Relaxed structures: amorphous SiO2/HfO2 with an oxide layer of 50% Sr and 50% U

Each slab has the added oxide between SiO2 below and HfO2 above. Learned potentials melted, quenched and relaxed it. DFT then relaxed only its middle, for up to 12 steps.

A slab (Hf24O112Si24Sr4U4), relaxed in r2SCAN:
168
Lattice="10.5 0 0 0 10.5 0 0 0 30" pbc="T T F"
O 6.931 1.698 5.279
O 6.355 4.455 5.509
O 7.755 9.486 5.503
O 8.863 3.273 5.628
O 6.727 7.056 5.778
Si 7.271 3.165 5.923
O 9.401 7.14 5.866
Si 6.895 0.259 6.081
O 0.881 2.665 6.116
O 5.298 10.439 6.083
O 4.234 6.1 6.193
Si 8.002 7.991 6.165
Si 5.842 5.8 6.324
O 1.516 6.285 6.332
O 3.029 1.208 6.701
O 3.01 3.944 6.723
Si 10.006 3.238 6.765
Si 2.876 5.554 6.917
Si 10.464 6.344 6.872
Si 2.219 2.569 7.035
O 10.113 4.796 7.211
Si 4.367 0.51 7.286
O 7.133 3.147 7.536
O 7.339 0.576 7.639
O 8.03 8.326 7.75
O 6.109 5.636 7.911
O 9.803 2.257 8.084
O 5.075 1.674 8.189
O 4.183 9.731 8.249
O 10.271 7.116 8.296
Si 6.678 1.872 8.406
O 2.779 5.827 8.517
O 1.797 2.549 8.615
Si 8.895 7.682 8.954
Si 6.401 6.52 9.246
Si 0.354 2.051 9.316
O 5.822 8.02 9.278
O 7.994 6.521 9.548
Si 4.564 9.007 9.682
O 0.411 0.491 9.935
O 7.09 1.878 9.938
O 9.155 8.97 9.932
Si 2.804 6.403 10.006
O 3.406 7.894 10.085
O 10.345 3.158 10.424
O 1.286 6.421 10.438
O 5.871 5.712 10.493
Si 10.218 9.736 10.881
O 4.776 10.002 10.905
O 3.458 5.388 11.129
O 5.239 3.333 11.23
Si 6.751 2.626 11.326
O 7.828 3.854 11.385
Si 9.443 4.103 11.403
O 9.664 5.71 11.407
Si 4.969 4.939 11.538
O 0.31 8.372 11.688
Si 0.441 6.694 11.767
O 9.733 0.175 12.136
Sr 4.01 1.355 12.314
O 6.667 1.683 12.593
O 2.029 2.973 12.942
O 9.752 3.63 12.921
O 5.292 5.31 13.048
O 1.158 6.083 13.098
O 1.454 10.208 13.502
Si 10.349 0.13 13.665
Sr 6.779 10.069 13.733
O 8.66 6.732 13.92
Sr 3.434 6.684 13.968
U 0.941 3.848 14.13
Sr 7.394 4.563 14.199
O 4.094 10.272 14.264
O 9.359 9.589 14.418
O 10.48 1.546 14.479
Si 2.543 10.133 14.717
O 4.746 2.495 14.88
O 2.889 4.531 15.044
O 10.105 4.752 15.195
O 6.797 7.956 15.402
O 2.3 8.655 15.384
U 8.837 7.667 15.557
O 2.367 0.89 15.745
Si 4.229 3.808 15.678
O 5.419 4.91 15.899
O 6.387 0.285 15.969
Hf 4.565 0.954 16.395
O 0.89 3.168 16.43
O 0.051 7.046 16.412
O 4.098 7.199 16.363
O 8.896 0.966 16.547
O 7.953 5.953 16.61
U 0.285 1.336 16.82
Si 3.063 8.353 16.838
Hf 5.991 6.659 16.885
O 0.514 9.95 17.022
O 3.83 3.062 17.102
O 3.824 9.709 17.249
Hf 10.306 4.944 17.308
O 8.759 8.787 17.471
Hf 7.401 10.442 17.731
O 2.077 7.837 18.021
O 6.191 8.546 18.005
O 5.574 1.064 18.2
O 9.34 3.511 18.185
Hf 0.16 8.359 18.366
O 1.526 4.755 18.478
O 1.828 1.721 18.601
O 9.833 6.397 18.703
O 5.386 6.237 18.792
O 8.528 1.039 18.977
Hf 3.05 3.365 18.959
O 5.082 3.373 19.466
O 0.614 9.706 19.708
U 5.177 8.551 19.822
Hf 8.841 2.684 20
O 6.462 10.006 20.051
Hf 5.311 1.352 20.184
O 7.454 4.581 20.198
O 3.856 10.14 20.163
Hf 1.686 0.673 20.336
O 3.246 4.871 20.387
Hf 5.406 5.107 20.39
Hf 1.301 5.668 20.356
Hf 8.708 6.091 20.384
O 3.361 2.081 20.71
O 10.209 4.593 20.65
O 3.816 7.457 20.714
O 0.109 1.936 20.776
O 6.973 7.222 20.758
O 0.098 7.269 20.8
O 7.021 2.133 20.86
O 1.779 0.812 22.436
O 5.282 0.813 22.436
O 8.777 0.806 22.433
O 1.774 6.061 22.434
O 5.28 6.063 22.431
O 8.783 6.056 22.432
O 1.78 3.337 22.625
O 5.279 3.339 22.622
O 8.779 3.332 22.628
O 1.78 8.587 22.625
O 5.279 8.589 22.623
O 8.781 8.584 22.625
Hf 0.03 2.219 22.917
Hf 3.529 2.222 22.917
Hf 7.028 2.219 22.918
Hf 0.029 7.467 22.918
Hf 3.528 7.473 22.915
Hf 7.029 7.471 22.913
Hf 1.779 4.805 24.016
Hf 5.28 4.806 24.013
Hf 8.78 4.804 24.016
Hf 1.78 10.054 24.018
Hf 5.28 10.055 24.016
Hf 8.78 10.053 24.016
O 0.027 0.844 24.388
O 3.53 0.847 24.388
O 7.03 0.846 24.392
O 0.031 3.654 24.443
O 3.53 3.656 24.442
O 7.026 3.656 24.443
O 0.027 6.095 24.393
O 3.528 6.097 24.384
O 7.029 6.098 24.384
O 0.03 8.903 24.444
O 3.531 8.905 24.444
O 7.028 8.905 24.439

A slab (Hf24O112Si24Sr4U4), relaxed in r2SCAN:
168
Lattice="10.5 0 0 0 10.5 0 0 0 30" pbc="T T F"
O 0.493 5.216 5.174
O 2.573 7.153 5.361
O 10.473 7.84 5.616
O 10.097 2.412 5.777
Si 1.056 6.641 5.799
O 5.292 7.533 5.881
O 3.752 9.564 5.914
O 7.954 8.522 6.027
Si 0.107 3.94 6.166
O 7.368 5.939 6.241
Si 3.743 7.962 6.214
O 5.491 1.182 6.38
Si 6.806 7.455 6.497
O 10.063 10.273 6.504
Si 9.496 8.738 6.569
O 2.925 1.389 6.652
Si 4.159 0.345 6.806
O 8.011 1.134 6.914
Si 9.605 1.288 6.885
O 1.523 3.655 6.87
O 6.892 3.44 7.034
O 9.396 4.462 7.103
Si 6.64 1.864 7.311
Si 7.82 4.749 7.267
O 1.114 6.364 7.391
Si 2.595 2.684 7.543
O 3.295 7.754 7.778
O 3.906 3.559 7.862
O 6.683 7.696 8.109
O 9.544 8.254 8.13
O 5.128 5.672 8.33
O 4.412 10.347 8.342
O 10.08 1.79 8.379
Si 2.109 6.927 8.523
O 7.615 5.301 8.785
O 6.284 1.548 8.876
O 2.072 2.208 8.979
Si 4.027 4.717 8.983
Si 6.416 6.373 8.993
O 2.701 5.61 9.242
Si 5.807 0.04 9.263
O 7.321 9.78 9.271
Si 8.642 8.792 9.444
Si 0.764 1.467 9.523
O 1.335 7.831 9.571
O 1.36 10.449 9.687
O 4.386 4.114 10.424
O 8.228 7.528 10.394
O 5.92 6.764 10.502
Si 0.89 9.099 10.456
O 9.76 9.41 10.463
O 5.131 10.293 10.691
O 0.37 2.048 10.961
Si 7.025 7.429 11.485
Si 4.438 4.535 11.989
O 1.358 8.714 11.957
O 8.431 3.123 12.128
O 6.665 8.866 12.176
Si 5.483 9.996 12.234
O 3.96 6.058 12.32
O 5.955 4.17 12.434
Si 0.476 1.835 12.575
O 7.402 6.527 12.722
O 5.932 0.941 12.841
O 3.57 3.366 12.797
O 2.028 1.215 12.974
O 9.958 0.768 13.138
O 4.218 9.616 13.181
O 0.581 3.299 13.278
O 9.689 5.617 13.328
U 7.207 2.849 13.432
U 2.795 7.483 13.459
Sr 9.944 9.04 13.558
O 1.686 5.695 13.748
U 3.788 1.622 13.839
Si 0.408 4.75 13.969
Si 8.252 5.982 13.968
O 1.583 8.397 14.531
O 7.502 4.726 14.637
O 5.395 2.581 14.713
O 8.479 2.288 14.841
O 3.834 7.069 15.049
O 8.478 7.203 15.026
O 10.487 4.491 15.536
O 3.443 1.137 15.658
O 5.771 6.764 16.523
O 0.038 1.898 16.739
U 9.247 3.233 16.67
Sr 5.522 4.108 16.745
O 3.342 5.513 16.812
Si 4.122 6.955 16.784
Sr 5.366 10.056 16.777
Hf 7.734 7.036 16.917
O 3.486 8.476 16.926
O 7.576 2.107 17.171
O 8.045 4.912 17.261
O 7.64 8.936 17.257
Sr 2.28 1.698 18.116
O 3.909 3.545 18.596
O 1.166 3.908 18.597
O 4.166 6.912 18.577
O 9.108 6.992 18.614
O 3.889 10.432 18.647
O 1.208 10.056 18.69
O 1.516 6.983 18.824
O 6.44 0.036 18.929
Hf 2.74 5.224 18.851
Hf 2.74 8.722 18.89
O 6.493 3.597 19.039
O 6.761 6.93 18.989
O 9.084 3.191 19.136
Hf 7.577 1.736 19.165
Hf 7.89 8.904 19.327
O 8.962 0.302 19.45
Hf 7.885 5.179 19.413
Hf 0.23 3.637 20.342
Hf 0.118 6.986 20.281
Hf 4.989 0.041 20.41
Hf 4.984 3.45 20.416
Hf 5.236 6.97 20.395
Hf 0.208 10.317 20.375
O 4.027 5.276 20.517
O 4.044 8.673 20.501
O 3.991 1.743 20.632
O 9.425 5.282 20.622
O 9.428 8.636 20.588
O 0.946 1.739 20.692
O 1.429 5.243 20.823
O 6.561 1.764 20.897
O 6.574 5.281 20.934
O 1.42 8.672 20.859
O 6.579 8.746 20.856
O 0.165 3.485 22.519
O 5.413 3.49 22.529
O 0.162 6.984 22.52
O 5.412 6.986 22.53
O 0.164 10.483 22.523
O 5.413 10.486 22.527
O 2.694 3.482 22.723
O 7.943 3.483 22.715
O 2.693 6.985 22.725
O 7.94 6.981 22.721
O 2.693 10.483 22.727
O 7.943 10.482 22.713
Hf 1.58 1.732 23.008
Hf 6.828 1.732 23.005
Hf 1.581 5.233 23.005
Hf 6.826 5.23 23.012
Hf 1.579 8.732 23.008
Hf 6.828 8.733 23.007
Hf 4.166 3.482 24.116
Hf 9.416 3.48 24.104
Hf 4.166 6.983 24.117
Hf 9.417 6.979 24.106
Hf 4.167 10.483 24.115
Hf 9.414 10.48 24.105
O 0.211 1.735 24.479
O 3.021 1.733 24.54
O 5.463 1.736 24.481
O 8.27 1.73 24.528
O 0.212 5.23 24.476
O 3.02 5.233 24.536
O 5.463 5.234 24.491
O 8.271 5.229 24.534
O 0.212 8.729 24.479
O 3.022 8.733 24.539
O 5.465 8.735 24.485
O 8.271 8.734 24.529

A slab (Hf24O112Si24Sr4U4), relaxed in r2SCAN:
168
Lattice="10.5 0 0 0 10.5 0 0 0 30" pbc="T T F"
O 1.396 0.926 5.331
O 4.021 1.155 5.372
O 2.792 8.955 5.378
O 6.609 2.054 5.526
O 0.823 3.657 5.636
Si 2.76 0.124 5.791
O 9.337 1.757 5.778
O 4.261 6.503 5.828
O 4.731 3.863 5.901
Si 0.438 2.083 6.021
Si 5.057 2.26 6.059
O 1.676 6.366 6.225
Si 2.963 7.455 6.208
O 9.622 5.495 6.437
Si 7.914 2.068 6.531
Si 0.707 5.04 6.575
Si 5.08 5.308 6.626
O 6.716 5.609 6.639
O 8.079 3.522 7.235
Si 8.201 5.135 7.208
O 2.84 0.066 7.41
O 0.707 1.94 7.603
O 7.493 1.018 7.722
O 5.08 1.998 7.672
O 3.342 8.028 7.685
O 5.368 9.921 7.985
O 1.086 4.467 8.087
O 4.499 5.243 8.155
Si 3.788 9.513 8.179
Si 6.01 0.874 8.401
O 8.447 5.785 8.665
Si 0.792 3.009 8.806
O 2.456 2.937 9.261
Si 3.631 4.183 9.303
O 3.479 9.746 9.75
O 10.138 2.912 9.871
O 5.942 1.008 9.984
O 4.867 3.576 10.185
O 2.722 5.214 10.162
Si 8.323 6.218 10.229
O 6.71 6.459 10.392
O 9.064 7.532 10.874
O 7.705 2.863 10.955
O 2.651 7.63 10.972
O 8.984 5.015 11.09
Si 3.592 8.922 11.107
Si 9.244 3.414 11.15
O 5.137 8.443 11.401
Si 2.863 6.111 11.472
U 5.867 2.349 11.597
Si 5.723 6.938 11.567
O 4.457 5.975 11.862
O 0.429 9.036 12.144
Si 9.597 8.108 12.322
O 4.242 2.032 12.437
O 2.993 9.762 12.367
O 9.947 2.901 12.464
O 6.842 0.771 12.6
O 1.871 5.726 12.656
O 6.62 6.748 12.914
Sr 1.718 2.041 13.03
O 8.448 9.09 12.956
Si 1.651 9.241 13.217
O 10.076 6.913 13.327
O 6.241 3.918 13.558
Si 7.567 10.27 13.658
Si 6.361 5.541 13.946
O 2.07 7.822 13.929
Si 1.009 6.401 14.028
O 1.367 10.422 14.233
Sr 8.993 3.342 14.634
O 0.847 4.782 14.563
O 8.401 0.738 14.701
O 4.959 5.7 14.744
O 6.453 9.671 14.697
O 7.65 5.512 14.934
O 3.048 3.361 14.969
O 0.657 2.433 15.314
Hf 4.931 3.699 15.343
Sr 4.339 8.359 15.336
Si 1.558 3.728 15.594
O 5.782 1.837 15.679
O 0.71 6.806 15.68
Sr 0.175 0.374 16.34
O 6.24 7.276 16.43
U 6.956 0.496 16.516
O 8.591 2.23 16.929
O 8.976 4.904 17.037
U 7.578 6.202 16.992
O 8.43 9.899 17.046
O 1.757 4.106 17.125
O 5.605 4.282 17.07
Si 0.515 7.478 17.094
O 1.475 8.819 17.127
O 5.454 9.758 17.151
O 9.381 7.665 17.367
O 0.133 2.026 18.596
O 0.94 6.895 18.575
U 8.952 3.283 18.659
O 6.979 2.398 18.81
O 3.701 2.482 18.799
O 3.729 7.716 18.837
O 7.076 7.656 18.786
O 7.25 5.011 18.895
O 3.663 4.989 19.031
O 0.098 9.87 19.028
O 3.571 10.204 19.034
Hf 2.034 3.713 19.078
Hf 5.322 3.747 19.134
Hf 8.733 9.012 19.065
O 7.069 10.265 19.052
O 0.031 4.504 19.17
Hf 2.002 8.831 19.203
Hf 5.31 8.995 19.215
O 9.079 7.456 20.321
Hf 0.169 0.914 20.422
Hf 3.598 1.144 20.439
Hf 0.188 6.148 20.448
Hf 7.045 1.135 20.528
O 1.821 2.208 20.524
O 8.909 2.177 20.474
Hf 7.217 6.325 20.5
Hf 3.671 6.399 20.464
O 5.348 2.276 20.69
O 5.449 7.515 20.69
O 5.495 4.972 20.846
O 1.901 7.497 20.751
O 1.919 4.939 20.867
O 1.859 10.201 20.906
O 5.366 10.229 20.908
O 8.841 10.181 20.891
O 8.856 5.022 20.972
O 0.141 0.858 22.573
O 3.65 0.858 22.576
O 7.14 0.859 22.576
O 0.145 6.11 22.573
O 3.648 6.107 22.575
O 7.142 6.109 22.575
O 0.145 3.578 22.763
O 3.647 3.577 22.765
O 7.149 3.579 22.767
O 0.141 8.83 22.777
O 3.644 8.829 22.774
O 7.139 8.828 22.775
Hf 1.896 4.692 23.051
Hf 5.397 4.695 23.051
Hf 8.896 4.693 23.053
Hf 1.892 9.94 23.058
Hf 5.392 9.945 23.063
Hf 8.889 9.942 23.06
Hf 0.143 2.106 24.157
Hf 3.645 2.106 24.158
Hf 7.145 2.107 24.16
Hf 0.141 7.352 24.163
Hf 3.643 7.353 24.163
Hf 7.139 7.353 24.164
O 1.893 0.807 24.53
O 5.393 0.81 24.539
O 8.89 0.807 24.532
O 1.892 6.053 24.529
O 5.394 6.056 24.533
O 8.893 6.055 24.531
O 1.894 3.248 24.576
O 5.395 3.253 24.578
O 8.897 3.251 24.582
O 1.892 8.496 24.586
O 5.39 8.5 24.592
O 8.889 8.497 24.587

A slab (Hf24O112Si24Sr4U4), relaxed in r2SCAN:
168
Lattice="10.5 0 0 0 10.5 0 0 0 30" pbc="T T F"
O 1.267 0.123 5.279
O 0.49 7.967 5.384
O 6.557 0.323 5.474
O 2.345 2.781 5.451
O 9.202 10.196 5.52
O 3.813 0.568 5.591
O 9.549 5.747 5.772
Si 2.338 1.19 5.909
O 1.743 5.409 5.936
O 5.148 8.707 5.88
Si 0.176 9.542 5.851
O 7.135 4.186 6.097
Si 5.132 10.328 6.136
O 4.388 4.452 6.164
Si 0.481 6.482 6.169
O 7.004 6.656 6.193
Si 2.765 4.144 6.306
Si 7.849 10.387 6.404
Si 8.097 5.47 6.473
Si 6.256 7.944 6.811
Si 5.749 4.013 6.988
O 7.51 8.94 7.075
O 1.971 1.234 7.492
O 5.652 2.505 7.542
O 0.181 9.492 7.465
O 7.8 0.941 7.666
O 0.517 6.892 7.743
O 5.297 0.058 7.762
O 2.685 3.723 7.877
O 8.501 5.274 8.048
O 5.387 7.601 8.142
Si 6.307 1.23 8.313
O 5.978 4.854 8.378
Si 0.326 8.301 8.534
Si 2.272 2.344 8.622
Si 7.353 5.127 9.241
O 3.63 1.852 9.406
O 9.456 8.296 9.417
O 1.542 8.418 9.637
Si 5.651 7.491 9.735
O 6.401 1.061 9.918
O 1.349 2.191 9.988
O 6.987 6.585 9.957
O 7.819 3.998 10.232
O 5.809 8.967 10.424
O 4.362 6.822 10.478
Si 2.757 1.473 10.707
Si 9.277 8.847 10.931
Si 6.547 10.3 10.944
O 2.612 10.419 10.92
Si 1.601 9.165 11.109
O 8.113 9.945 11.09
Sr 9.576 2.944 11.267
O 0.08 9.763 11.256
O 5.365 4.818 11.817
Si 4.218 5.987 11.85
O 9.109 7.565 11.904
O 3.312 2.254 11.96
O 2.773 5.323 12.062
O 6.092 0.32 12.413
O 1.967 8.481 12.507
O 0.555 3.987 12.684
O 7.967 5.239 12.65
Si 6.555 4.437 12.825
O 6.782 2.828 12.95
Si 8.535 6.705 13.142
O 4.555 6.944 13.147
Si 1.842 4.684 13.246
Si 3.116 1.976 13.543
Si 6.146 1.43 13.611
O 1.927 0.949 13.783
O 7.337 7.572 13.855
O 10.201 9.404 14.044
O 4.592 1.59 14.116
O 2.82 3.516 14.062
O 6.049 4.943 14.32
O 9.602 6.485 14.309
O 1.701 5.7 14.497
U 1.471 9.418 14.533
O 7.046 1.079 14.89
U 5.592 6.905 14.932
O 3.174 9.486 15.194
Sr 8.163 9.488 15.498
Hf 0.28 6.186 15.837
O 5.719 8.609 15.768
O 1.165 7.934 16.202
O 4.149 5.826 16.281
O 2.645 2.117 16.43
U 3.274 3.874 16.399
O 0.366 10.385 16.425
O 5.009 3.047 16.543
Sr 7.389 3.179 16.474
O 6.701 6.24 16.568
O 9.294 4.882 16.815
O 1.314 4.623 16.9
Sr 4.23 0.301 17.123
O 9.411 7.576 17.196
Hf 8.251 6.209 18.022
O 8.74 10.051 18.017
U 0.149 9.34 18.055
Hf 5.14 6.132 18.182
O 8.954 2.497 18.334
Hf 0.05 3.806 18.321
O 3.789 4.526 18.458
O 3.939 7.638 18.477
O 2.111 9.68 18.516
O 6.831 4.707 18.581
O 1.156 2.265 18.71
O 6.782 7.486 18.76
O 6.463 0.974 19.024
O 3.688 1.081 19.468
O 9.503 5.361 19.457
Hf 8.447 1.049 19.585
O 0.758 7.723 19.611
O 1.372 4.707 19.701
O 10.357 0.236 19.831
Hf 2.915 8.327 20.001
Hf 1.777 1.136 20.21
O 5.072 5.798 20.295
Hf 3.42 4.468 20.394
O 4.858 9.276 20.494
Hf 5.285 1.044 20.56
Hf 6.711 4.439 20.565
Hf 6.539 8.2 20.602
O 5.084 3.145 20.669
Hf 0.457 6.086 20.675
O 7.801 2.697 20.942
O 7.623 9.826 20.947
O 2.552 6.419 21.026
O 2.45 2.814 21.125
O 7.581 6.335 21.086
O 2.353 9.872 21.12
O 1.101 1.079 22.684
O 6.347 1.085 22.689
O 1.093 4.583 22.688
O 6.345 4.579 22.675
O 1.094 8.074 22.69
O 6.347 8.075 22.683
O 3.625 1.078 22.883
O 8.874 1.082 22.878
O 3.619 4.579 22.876
O 8.872 4.582 22.887
O 3.622 8.077 22.878
O 8.873 8.083 22.891
Hf 2.509 2.828 23.167
Hf 7.758 2.832 23.168
Hf 2.504 6.329 23.172
Hf 7.76 6.331 23.168
Hf 2.51 9.828 23.169
Hf 7.761 9.832 23.173
Hf 5.093 1.079 24.272
Hf 10.345 1.081 24.267
Hf 5.095 4.578 24.259
Hf 10.343 4.58 24.275
Hf 5.093 8.076 24.265
Hf 10.345 8.08 24.277
O 1.138 2.832 24.64
O 6.387 2.835 24.64
O 1.137 6.331 24.65
O 6.386 6.325 24.636
O 1.138 9.831 24.64
O 6.387 9.828 24.641
O 3.947 2.83 24.693
O 9.196 2.829 24.697
O 3.946 6.328 24.692
O 9.195 6.332 24.702
O 3.947 9.827 24.696
O 9.198 9.837 24.701

A slab (Hf24O112Si24Sr4U4), relaxed in r2SCAN:
168
Lattice="10.5 0 0 0 10.5 0 0 0 30" pbc="T T F"
O 7.506 3.908 5.148
O 5.923 6.235 5.338
O 10.264 2.8 5.425
Si 8.931 3.667 5.934
Si 6.281 4.722 5.909
O 4.933 3.802 5.981
O 3.517 6.931 5.966
O 5.306 8.948 5.979
O 1.143 0.468 6.055
O 2.437 2.69 6.062
O 9.44 5.187 6.244
Si 5.055 7.336 6.203
O 4.754 1.205 6.273
Si 0.943 2.064 6.341
O 1.452 8.335 6.462
Si 3.985 2.627 6.61
O 1.377 5.684 6.786
Si 4.836 10.209 6.938
Si 2.263 7.018 6.97
Si 1.723 9.815 7.04
O 8.547 2.899 7.317
O 6.855 5.044 7.398
O 3.308 9.922 7.365
Si 10.419 5.594 7.465
O 5.298 7.05 7.79
O 0.447 2.175 7.91
O 3.798 2.827 8.214
O 10.167 6.987 8.242
O 5.816 10.239 8.244
Si 6.586 6.3 8.383
O 7.691 7.498 8.448
Si 9.658 3 8.495
O 1.031 9.946 8.462
O 10.247 4.505 8.647
O 2.628 7.058 8.55
Si 9.06 7.409 9.341
Si 3.783 3.445 9.681
O 3.514 5.012 9.767
O 6.213 5.717 9.829
Si 6.297 10.136 9.779
O 9.013 2.617 9.876
O 9.555 8.834 9.851
Si 0.369 9.775 9.925
Si 2.911 6.517 10.045
O 7.51 0.574 10.235
O 5.351 3.216 10.251
O 6.462 8.616 10.365
O 10.24 0.614 10.558
O 8.88 6.379 10.565
O 4.023 7.567 10.61
O 2.934 2.543 10.716
O 4.902 10.312 10.722
Si 8.83 1.341 10.844
Si 6.157 4.5 10.862
O 1.481 9.313 10.996
O 1.713 6.37 11.089
Si 5.048 8.626 11.211
O 7.673 4.178 11.292
Si 8.592 5.428 11.845
U 4.296 1.713 12.19
O 5.365 4.844 12.239
O 8.792 1.74 12.405
O 3.088 0.124 12.56
O 9.933 4.892 12.557
O 10.186 7.733 12.602
Si 1.831 9.6 12.568
O 6.107 1.55 12.701
O 5.196 8.5 12.773
O 7.578 6.088 12.963
U 0.89 6.532 13.135
O 2.433 8.197 13.178
O 0.687 10.393 13.397
O 3.344 2.631 13.516
Sr 0.727 2.723 13.533
Si 6.312 5.218 13.552
O 1.866 5.144 13.798
Hf 7.772 2.102 14.141
O 6.818 3.856 14.235
O 5.355 6.106 14.512
U 4.4 7.932 14.697
O 8.446 10.403 15.017
O 9.314 2.681 15.097
O 0.721 8.276 15.124
O 6.376 8.67 15.209
O 3.847 9.587 15.173
O 6.286 1.045 15.305
Hf 10.448 10.112 15.298
Si 6.992 10.056 15.69
O 1.116 1.111 15.933
O 3.125 6.821 15.941
O 0.185 6.107 16.532
O 3.501 1.839 16.886
U 1.288 7.55 17.039
Hf 5.421 1.527 17.154
Si 1.894 1.674 17.247
O 10.287 9.439 17.195
O 6.705 10.183 17.278
Sr 9.615 4.011 17.454
Sr 3.403 4.636 17.528
O 2.572 8.895 17.52
O 6.175 3.268 17.55
O 1.412 3.158 17.665
O 1.637 0.712 18.586
O 1.823 6.253 18.642
O 5.099 0.684 18.931
O 8.028 5.507 18.865
O 5.005 5.916 18.865
O 8.371 0.629 18.977
O 4.884 8.735 19.131
Hf 10.107 9.988 19.145
Hf 6.33 4.5 19.237
O 8.722 8.534 19.414
Hf 3.099 9.683 19.445
Hf 6.76 9.658 19.394
O 1.069 8.69 19.637
O 4.182 3.304 19.661
O 9.725 3.109 19.785
Sr 1.544 2.672 20.378
O 6.77 2.92 20.441
Hf 8.305 6.777 20.429
Hf 4.864 7.104 20.498
Hf 4.998 1.835 20.603
Hf 8.533 1.854 20.568
Hf 1.577 6.901 20.563
O 6.683 8.084 20.677
O 3.163 8.255 20.839
O 3.292 0.609 20.925
O 10.192 6.108 20.936
O 6.662 0.385 21.013
O 10.12 0.496 20.969
O 6.579 5.631 21.02
O 3.155 5.726 21.044
O 1.424 1.697 22.678
O 4.925 1.701 22.678
O 8.425 1.696 22.679
O 1.423 6.945 22.662
O 4.92 6.949 22.661
O 8.427 6.945 22.665
O 1.424 4.415 22.862
O 4.926 4.42 22.864
O 8.428 4.415 22.86
O 1.423 9.67 22.869
O 4.925 9.674 22.872
O 8.423 9.67 22.869
Hf 3.174 5.531 23.143
Hf 6.677 5.532 23.141
Hf 10.176 5.532 23.143
Hf 3.174 0.284 23.16
Hf 6.675 0.285 23.162
Hf 10.174 0.284 23.16
Hf 1.424 2.947 24.26
Hf 4.926 2.949 24.259
Hf 8.427 2.949 24.259
Hf 1.423 8.191 24.251
Hf 4.923 8.192 24.251
Hf 8.424 8.193 24.252
O 3.175 1.65 24.635
O 6.675 1.652 24.637
O 10.177 1.65 24.636
O 3.172 6.894 24.619
O 6.672 6.897 24.615
O 10.177 6.896 24.62
O 3.173 4.093 24.676
O 6.678 4.094 24.674
O 10.174 4.094 24.678
O 3.172 9.336 24.68
O 6.675 9.338 24.684
O 10.172 9.337 24.682
